Ba2AuN2 (C2/c)

The starting structure is a guess, made by putting other elements into another crystal's structure, and relaxing or resizing it with learned potentials.

The geometry is from r2SCAN (our DFT code, 500 eV cutoff) under symmetry constraints. Single-point runs followed with the hybrid HSE06 (our DFT code). Values from PBEsol (our DFT code) and the machine-learned potential PET-OMat-S follow a separate relaxation.

Computing times, on virtual CPUs of a shared AMD EPYC server
Method | k-points | One run
r2SCAN (our DFT code) | 7×4×7 | 1.8 min on 1 CPU
r2SCAN (VASP) | 7×4×7 | not given
PBEsol (our DFT code) | 7×4×7 | 83 s on 1 CPU
r2SCAN+D4 (our DFT code) | 7×4×7 | 67 s on 1 CPU
HSE06 (VASP) | 4×2×4 | not given
HSE06 (our DFT code) | 7×4×7 | 47 s on 8 CPUs
PET-OMat-S | n/a | under 1 s on 1 CPU
One run is the wall time to compute the 10-atom cell from scratch, at fixed geometry with those k-points, plus any analysis of its bands, orbitals and charges, which differs between methods.

HSE06 tends to make a metal's bands too wide and its moments too large, so a GGA is often nearer to measurement. The density of states is a broadened average over interpolated bands, and can be 20% or more from the value at the Fermi level itself.

Property | Method and value
Formation energy (eV/atom) | r2SCAN gives −0.689, PBEsol gives −0.624, PET-OMat-S gives −0.610
Volume per atom (Å³) | r2SCAN gives 24.80, PBEsol gives 23.62, PET-OMat-S gives 25.90
Bulk modulus (GPa) | PET-OMat-S gives 34
Density of states at E_F (states/eV per atom) | r2SCAN gives 0.59, PBEsol gives 0.60, HSE06 gives 0.37
Highest phonon at Γ (cm⁻¹) | PBEsol gives 1311, PET-OMat-S gives 1331

It has no band gap in r2SCAN. It has none in HSE06 either.

At 0 K, PBEsol finds almost no stiffness against one strain.

The crystal is monoclinic, C2/c (No. 15), with a = 15.836 Å, b = 4.346 Å, c = 7.357 Å, β = 101.6°. Its sites are N 8f (0.2727, 0.142, 0.477); Ba 8f (0.1477, 0.187, 0.146); Au 4e (0, 0.677, 1/4).